Relaxed point defects in V12Al3C8 (P63/mcm)

Each is one defect in a periodic cell, named by the atoms that it adds and removes. Nearby atoms may have rearranged, and its site needn't be the most stable one. Unless it was free, the lattice is the bulk crystal's, which may come from another functional.

One interstitial Fe atom (Al18C48FeV72, net moment 1.2 μB), relaxed in PBEsol with the lattice free:
139
Lattice="-7.538 -4.3521 0 7.5376 -4.3513 0.0018 0.0026 -0.0045 22.4859" pbc="T T T"
V -0.892 -7.157 1.206
V -3.407 -5.896 1.2
V 1.622 -5.891 1.212
V -5.752 -4.344 1.188
V -0.726 -4.348 1.2
V 4.293 -4.35 1.212
V -3.406 -2.804 1.21
V 1.628 -2.817 1.181
V -0.898 -1.542 1.188
C -1.679 -5.793 2.341
C 0.834 -1.442 2.324
C 0.837 -7.263 2.364
C 3.349 -5.799 2.385
C -4.19 -4.355 2.362
C 5.873 -4.355 2.364
C 0.847 -4.34 2.359
C -1.67 -2.9 2.362
C 3.337 -2.902 2.359
V -2.515 -4.346 3.395
V 2.509 -4.344 3.414
V 0.022 -2.866 3.439
V 2.473 -1.451 3.439
V 0.013 -0.021 3.371
V 0.009 -5.793 3.482
V -5.029 -2.913 3.487
V 5.014 -2.904 3.482
V -2.499 -1.452 3.487
Fe -1.66 -5.826 5.104
Al 1.691 -5.791 5.618
Al -5.875 -4.374 5.61
Al 4.171 -4.359 5.618
Al -3.347 -2.905 5.612
Al 1.688 -2.922 5.615
Al -0.811 -1.45 5.61
Al -0.629 -7.613 5.72
Al -3.735 -5.782 5.702
Al -0.661 -4.007 5.702
V -2.499 -7.239 7.721
V -0.018 -5.806 7.721
V -5.027 -2.916 7.738
V -2.498 -1.455 7.738
V -2.499 -4.373 7.789
V 2.512 -4.348 7.815
V 0.027 -2.863 7.81
V 2.468 -1.454 7.81
V 0.024 -0.039 7.881
C -1.674 -5.802 8.847
C 3.352 -5.804 8.841
C 0.837 -7.251 8.86
C -4.171 -4.355 8.858
C 0.842 -4.363 8.857
C 5.863 -4.35 8.86
C -1.68 -2.917 8.858
C 3.36 -2.91 8.857
C 0.838 -1.45 8.941
V -0.891 -7.159 10.016
V -3.392 -5.898 10.017
V 1.627 -5.893 10.016
V -0.733 -4.362 10.017
V 4.292 -4.355 10.016
V -5.741 -4.347 10.043
V -3.401 -2.812 10.012
V -0.901 -1.553 10.043
V 1.635 -2.829 10.054
C 0.004 -5.808 11.245
C 5.03 -2.906 11.245
C 2.521 -7.249 11.251
C -5.014 -5.805 11.256
C 5.019 -5.807 11.251
C -0.002 -2.911 11.256
V 0.895 -7.164 12.473
V -1.618 -5.9 12.471
V 3.405 -5.895 12.474
V -4.288 -4.354 12.475
V 0.735 -4.358 12.474
V 5.759 -4.357 12.473
V -1.622 -2.815 12.475
V 3.408 -2.814 12.474
V 0.895 -1.548 12.478
C -0.832 -7.262 13.632
C -3.343 -5.803 13.634
C 1.679 -5.803 13.635
C -5.863 -4.356 13.634
C -0.839 -4.357 13.634
C 4.188 -4.354 13.635
C -3.346 -2.907 13.635
C 1.681 -2.909 13.636
C -0.833 -1.452 13.634
V -2.508 -7.256 14.741
V -5.021 -5.806 14.742
V 0.002 -5.807 14.741
V -2.509 -4.356 14.671
V 2.516 -4.356 14.671
V -5.023 -2.905 14.741
V 0.003 -2.906 14.742
V -2.509 -1.454 14.741
V 0.003 -0.004 14.669
Al 0.83 -7.274 16.856
Al -1.682 -5.788 16.856
Al 3.343 -5.788 16.856
Al -4.165 -4.355 16.855
Al 0.861 -4.356 16.856
Al 5.886 -4.355 16.856
Al -1.682 -2.922 16.855
Al 3.344 -2.923 16.856
Al 0.831 -1.437 16.855
V -2.509 -7.256 18.971
V 2.514 -7.255 18.97
V -5.021 -5.805 18.97
V 0.002 -5.806 18.97
V 5.028 -5.804 18.97
V -7.535 -4.355 19.04
V -2.51 -4.354 19.04
V 2.516 -4.356 19.041
V 0.002 -2.905 18.97
C -0.833 -7.26 20.079
C -3.344 -5.801 20.077
C 1.679 -5.801 20.077
C -5.864 -4.354 20.075
C -0.84 -4.356 20.077
C 4.186 -4.354 20.077
C -3.346 -2.906 20.076
C 1.68 -2.908 20.076
C -0.834 -1.45 20.075
V 0.894 -7.163 21.239
V -1.619 -5.897 21.238
V 3.405 -5.895 21.24
V -4.29 -4.353 21.236
V 0.734 -4.356 21.236
V 5.758 -4.355 21.239
V -1.622 -2.812 21.236
V 3.407 -2.813 21.236
V 0.893 -1.545 21.233
C 2.518 -7.249 22.463
C -5.021 -5.803 22.453
C 0.005 -5.806 22.465
C 5.021 -5.804 22.463
C 0 -2.904 22.453
C 5.027 -2.906 22.465
